Relaxed crystal structures

K2TiTeO6 (R3), relaxed in r2SCAN:
{"group": "R3", "cell": {"a": 5.315, "c": 18.07}, "sites": [["K", "3a", 0, 0, 0.351], ["K", "3a", 0, 0, 0.6326], ["Te", "3a", 0, 0, 0.1532], ["Ti", "3a", 0, 0, 0.8289], ["O", "9b", 0.3223, 0.0629, 0.2177], ["O", "9b", 0.6664, 0.926, 0.7615]]}

K2SiTeO6 (R3), relaxed in r2SCAN:
{"group": "R3", "cell": {"a": 5.054, "c": 18.336}, "sites": [["K", "3a", 0, 0, 0.358], ["K", "3a", 0, 0, 0.6437], ["Te", "3a", 0, 0, 0.1659], ["Si", "3a", 0, 0, 0.8358], ["O", "9b", 0.3487, 0.0715, 0.2252], ["O", "9b", 0.687, 0.9492, 0.7763]]}

Rb2SnTeO6 (R3), relaxed in r2SCAN:
{"group": "R3", "cell": {"a": 5.467, "c": 19.363}, "sites": [["Rb", "3a", 0, 0, 0.362], ["Rb", "3a", 0, 0, 0.6412], ["Te", "3a", 0, 0, 0.1659], ["Sn", "3a", 0, 0, 0.8364], ["O", "9b", 0.3113, 0.0538, 0.226], ["O", "9b", 0.652, 0.9225, 0.7752]]}

Rb2SnTeO6 (P-1), relaxed in r2SCAN:
{"group": "P-1", "cell": {"a": 9.491, "b": 5.459, "c": 7.189, "alpha": 90.04, "beta": 64.08, "gamma": 89.98}, "sites": [["Rb", "2i", 0.643, -0.0052, 0.5739], ["Rb", "2i", 0.1346, 0.5057, 0.5906], ["Sn", "2i", 0.1627, 0, 0.0062], ["Te", "2i", 0.6644, 0.4998, 0.0054], ["O", "2i", 0.934, 0.9178, 0.192], ["O", "2i", 0.4436, 0.3928, 0.1661], ["O", "2i", 0.7277, 0.3109, 0.1809], ["O", "2i", 0.2551, 0.7834, 0.1716], ["O", "2i", 0.6322, 0.7872, 0.1739], ["O", "2i", 0.1544, 0.317, 0.1782]]}

Na2SiTeO6 (P-1), relaxed in r2SCAN:
{"group": "P-1", "cell": {"a": 8.638, "b": 4.986, "c": 6.044, "alpha": 90.5, "beta": 61.21, "gamma": 90.11}, "sites": [["Na", "2i", 0.6551, 0.0099, 0.5645], ["Na", "2i", 0.1315, 0.4814, 0.5811], ["Si", "2i", 0.1476, -0.0054, 0.0091], ["Te", "2i", 0.6743, 0.5051, 0.0172], ["O", "2i", 0.9328, 0.8843, 0.1864], ["O", "2i", 0.4261, 0.3894, 0.2093], ["O", "2i", 0.7521, 0.298, 0.2077], ["O", "2i", 0.2316, 0.8096, 0.1904], ["O", "2i", 0.6319, 0.8329, 0.2003], ["O", "2i", 0.1205, 0.2905, 0.1999]]}

Na2SiTeO6 (P-1), relaxed in PBE:
{"group": "P-1", "cell": {"a": 8.762, "b": 5.054, "c": 6.164, "alpha": 90.66, "beta": 61.31, "gamma": 90.15}, "sites": [["Na", "2i", 0.6529, 0.0119, 0.5697], ["Na", "2i", 0.1298, 0.4786, 0.5879], ["Si", "2i", 0.1476, -0.0044, 0.008], ["Te", "2i", 0.6748, 0.5041, 0.0165], ["O", "2i", 0.9335, 0.8873, 0.1855], ["O", "2i", 0.4256, 0.3916, 0.2094], ["O", "2i", 0.7519, 0.296, 0.2069], ["O", "2i", 0.2308, 0.8117, 0.1891], ["O", "2i", 0.6339, 0.8321, 0.1996], ["O", "2i", 0.1207, 0.2907, 0.1988]]}

Li2SiTeO6 (P-1), relaxed in PBE:
{"group": "P-1", "cell": {"a": 8.583, "b": 4.959, "c": 5.734, "alpha": 91.01, "beta": 58.11, "gamma": 90.06}, "sites": [["Li", "2i", 0.6574, 0.0099, 0.5774], ["Li", "2i", 0.1216, 0.4757, 0.6328], ["Si", "2i", 0.1482, 0.0004, 0.0107], ["Te", "2i", 0.672, 0.5, 0.0221], ["O", "2i", 0.9244, 0.8775, 0.2051], ["O", "2i", 0.4119, 0.3783, 0.2306], ["O", "2i", 0.7502, 0.2992, 0.228], ["O", "2i", 0.2335, 0.8269, 0.201], ["O", "2i", 0.6181, 0.8375, 0.2215], ["O", "2i", 0.1034, 0.307, 0.2151]]}
